Relaxed point defects in Cs3CaSn2Br9 (P-3c1)

Each is one defect in a periodic cell, named by the atoms that it adds and removes. Nearby atoms may have rearranged, and its site needn't be the most stable one. Unless it was free, the lattice is the bulk crystal's, which may come from another functional.

One interstitial H atom (Br54Ca6Cs18HSn12, charge +1), loosely relaxed in r2SCAN+rVV10:
91
Lattice="12.2914 7.0965 0 0 14.1929 0 0 0 19.4" pbc="T T T"
Ca 7.902 14.122 0.05
Ca 4.066 7.024 0.081
Br 10.752 13.979 0.985
Br 2.253 13.218 1.453
Br 7.569 16.533 1.491
Cs 3.895 2.288 1.611
Br 6.352 6.255 1.624
Cs 8.365 9.243 1.615
Br 4.005 9.417 1.632
Br 12.151 9.449 1.555
Br 10.44 19.921 1.61
Cs 0.333 9.869 1.729
Br 2.458 5.613 1.964
Br 6.886 12.499 2.068
Sn 12.284 11.881 3.219
Sn 8.173 18.87 3.214
Sn 4.247 11.813 3.27
Br 9.916 10.998 4.687
Br 10.188 17.312 4.678
Cs 12.28 7.109 4.812
Br 4.396 14.276 4.815
Br 1.55 3.35 4.924
Br 6 3.836 4.916
Br 0.334 7.047 4.937
Br 8.542 7.008 4.914
Br 1.953 10.994 4.881
Cs 4.141 7.061 5
Cs 8.154 14.297 5.024
Br 5.805 10.29 5.086
Sn 4.041 2.382 6.503
Sn 8.245 9.437 6.492
Sn 0.026 9.51 6.483
Br 11.788 19.066 7.92
Br 10.615 8.771 8.045
Br 7.843 11.883 8.081
Br 10.292 15.191 8.123
Br 6.202 15.666 8.125
Cs 8.131 18.848 8.129
Br 3.693 4.775 8.167
Br 6.425 7.884 8.229
Br 2.303 8.62 8.193
Cs 4.12 11.795 8.161
Cs 12.286 11.999 8.161
Br 2.279 14.969 8.152
Ca 8.14 14.182 9.7
Ca 12.279 21.267 9.663
Ca 4.144 7.105 9.758
Br 10.007 6.197 11.147
Br 1.745 12.501 11.198
Br 1.88 6.327 11.34
Cs 8.32 9.48 11.275
Br 10.044 12.761 11.282
Br 5.928 13.287 11.288
Cs 4.048 16.512 11.279
Cs 12.156 16.497 11.269
Br 0.369 2.22 11.379
Br 5.841 5.469 11.396
Br 4.655 9.384 11.394
Br 8.406 16.467 11.361
Sn 0.041 4.718 12.915
Sn 4.052 11.808 12.894
Sn 8.192 18.917 12.946
Br 3.597 14.273 14.358
Br 10.543 17.982 14.431
Br 2.322 3.897 14.521
Cs 4.215 7.031 14.513
Cs 12.144 7.099 14.506
Br 7.993 7.189 14.475
Cs 8.169 14.142 14.469
Br 2.206 10.138 14.587
Br 10.37 10.416 14.591
Br 11.907 14.118 14.603
Br 6.236 11.059 14.667
Br 6.508 17.446 14.799
Sn 0.025 9.436 16.155
Sn 8.172 9.509 16.217
Sn 4.08 16.467 16.172
Br 1.714 1.41 17.567
Cs 0.101 4.64 17.687
Br 5.867 8.304 17.669
Br 0.237 11.868 17.72
Br 9.609 15.738 17.661
Br 10.078 7.977 17.811
Cs 3.928 11.476 17.75
Cs 8.056 4.921 17.869
Br 5.628 14.599 17.9
Br 4.253 4.62 17.966
Br 8.69 11.807 18.003
Br 1.752 7.951 18.083
H 10.42 14.881 19.043
Ca 0.026 14.186 19.361

One interstitial H atom (Br54Ca6Cs18HSn12, charge -1), loosely relaxed in r2SCAN+rVV10:
91
Lattice="12.2914 7.0965 0 0 14.1929 0 0 0 19.4" pbc="T T T"
Ca 0.03 0.087 0.016
Ca 8.164 14.109 0.089
H 9.29 18.037 0.949
Br 6.538 6.139 1.213
Br 12.166 9.787 1.212
Br 2.425 13.415 1.334
Br 6.492 12.17 1.39
Cs 0.052 9.684 1.53
Cs 3.89 2.488 1.622
Br 3.737 9.367 1.695
Br 10.472 13.6 1.717
Br 2.442 5.752 1.785
Cs 8.482 9.194 1.765
Br 7.271 15.942 2.055
Br 10.829 20.408 2.184
Sn 8.516 18.543 2.543
Sn 4.192 11.85 3.143
Sn 0.063 4.811 3.204
Br 10.254 17.129 4.548
Br 1.837 3.094 4.756
Br 5.864 3.849 4.833
Cs 4.298 7.106 4.846
Br 10.152 10.8 4.773
Br 1.868 11.068 4.823
Br 4.581 14.213 4.817
Br 8.356 7.083 4.942
Br 5.939 10.38 4.906
Cs 8.275 14.049 4.995
Br 0.613 6.961 5.109
Cs 12.221 7.144 5.248
Sn 4.151 2.427 6.388
Sn 0.056 9.465 6.409
Sn 8.203 9.376 6.456
Cs 8.051 4.757 7.828
Br 3.659 4.911 7.952
Cs 4.192 11.96 7.977
Cs 12.275 11.792 8.091
Br 7.848 11.949 8.111
Br 10.435 15.012 8.11
Br 6.398 15.769 8.146
Br 11.663 18.954 8.09
Br 10.454 8.643 8.205
Br 2.365 8.848 8.224
Br 2.151 14.955 8.184
Br 6.353 7.984 8.258
Ca 4.065 7.111 9.701
Ca 8.205 14.226 9.716
Ca 12.252 21.211 9.731
Br 1.773 6.209 11.153
Br 5.932 13.328 11.231
Cs 4.048 16.49 11.188
Cs 12.251 16.481 11.191
Br 5.799 5.461 11.288
Cs 8.161 9.528 11.282
Br 1.731 12.533 11.324
Br 0.389 2.247 11.368
Br 10.007 6.357 11.356
Br 9.977 12.686 11.374
Br 8.621 16.467 11.409
Br 4.509 9.242 11.548
Sn 0.008 4.686 12.912
Sn 8.14 4.754 12.897
Sn 4.105 11.796 12.924
Br 2.369 3.89 14.416
Br 3.717 14.252 14.401
Br 7.765 7.132 14.538
Br 12.034 14.21 14.539
Br 10.401 18.065 14.543
Cs 12.273 21.204 14.478
Cs 4.046 7.137 14.593
Br 10.507 10.242 14.611
Br 6.415 11.085 14.555
Cs 8.291 14.224 14.622
Br 6.358 17.377 14.586
Br 2.237 10.423 14.71
Sn 4.09 16.506 16.149
Sn 8.214 9.491 16.24
Sn 12.231 16.573 16.236
Br 1.638 1.394 17.458
Cs 8.089 4.681 17.577
Cs 0.184 4.788 17.623
Br 5.757 8.678 17.63
Br 4.255 4.791 17.749
Br 8.833 11.917 17.745
Cs 3.998 11.834 17.776
Br 5.968 14.923 17.808
Br 9.899 15.711 17.822
Br 9.925 7.8 17.941
Br 1.837 8.007 17.929
Br 0.198 11.857 17.907
Ca 4.163 7.127 19.39

One interstitial H atom (Br54Ca6Cs18HSn12, atomic moments summing to 0.7 μB), loosely relaxed in r2SCAN+rVV10:
91
Lattice="12.2914 7.0965 0 0 14.1929 0 0 0 19.4" pbc="T T T"
Ca 0.005 0.069 0.027
Ca 4.16 7.11 0.023
Ca 8.166 14.134 0.1
H 9.188 18.094 1.144
Br 12.181 9.777 1.225
Br 6.543 6.052 1.344
Br 6.451 12.215 1.381
Br 2.369 13.346 1.378
Cs 3.842 2.445 1.518
Cs 0.096 9.66 1.601
Cs 8.439 9.233 1.701
Br 3.781 9.36 1.733
Br 2.446 5.748 1.822
Br 10.447 13.598 1.768
Br 7.245 15.979 2.108
Br 10.723 6.219 2.172
Sn 8.407 18.53 2.694
Sn 4.201 11.852 3.143
Sn 0.058 4.8 3.202
Br 10.092 17.353 4.582
Br 10.155 10.738 4.742
Br 1.891 3.129 4.753
Br 6.021 3.891 4.809
Br 1.89 11.025 4.848
Br 4.56 14.25 4.79
Br 8.305 6.971 4.891
Cs 4.27 7.128 4.87
Br 5.995 10.409 4.886
Cs 8.309 14.03 5.005
Br 0.536 7.003 5.069
Cs 12.276 7.143 5.172
Sn 4.204 2.438 6.339
Sn 8.215 9.321 6.397
Sn 0.058 9.484 6.435
Br 3.655 4.903 7.92
Cs 8.065 4.792 8.023
Cs 4.239 11.938 8.001
Br 10.454 8.581 8.144
Cs 12.255 11.767 8.104
Br 7.956 11.865 8.054
Br 2.238 15.032 8.111
Br 10.468 15.034 8.132
Br 6.404 15.705 8.079
Br 11.736 18.95 8.069
Br 6.275 8.072 8.201
Br 2.254 8.852 8.175
Ca 4.035 7.104 9.677
Ca 0.028 14.146 9.683
Ca 8.216 14.173 9.681
Br 1.757 6.238 11.144
Br 5.844 5.483 11.203
Br 5.937 13.249 11.164
Cs 4.097 16.472 11.223
Br 0.404 2.271 11.311
Br 10.067 6.295 11.289
Cs 8.167 9.486 11.306
Br 1.794 12.564 11.257
Br 8.532 16.473 11.335
Cs 12.213 16.525 11.28
Br 9.962 12.686 11.383
Br 4.469 9.248 11.503
Sn 0.007 4.691 12.906
Sn 8.154 4.753 12.865
Sn 4.111 11.781 12.914
Br 2.358 3.886 14.42
Br 3.766 14.249 14.402
Br 7.778 7.144 14.515
Cs 0.009 14.076 14.455
Br 6.334 17.414 14.548
Br 10.389 18.011 14.527
Cs 4.04 7.153 14.61
Br 10.514 10.214 14.591
Br 6.398 11.067 14.564
Cs 8.273 14.244 14.624
Br 12.015 14.18 14.575
Br 2.191 10.436 14.696
Sn 4.09 16.508 16.144
Sn 8.233 9.5 16.234
Sn 12.224 16.565 16.264
Br 1.671 1.353 17.492
Cs 8.05 4.744 17.536
Cs 0.19 4.758 17.6
Br 5.837 8.637 17.73
Cs 4.008 11.827 17.749
Br 4.277 4.783 17.786
Br 8.836 11.945 17.759
Br 5.969 14.964 17.841
Br 9.942 7.815 17.926
Br 0.18 11.838 17.928
Br 1.86 8.002 17.955
Br 9.894 15.832 17.962
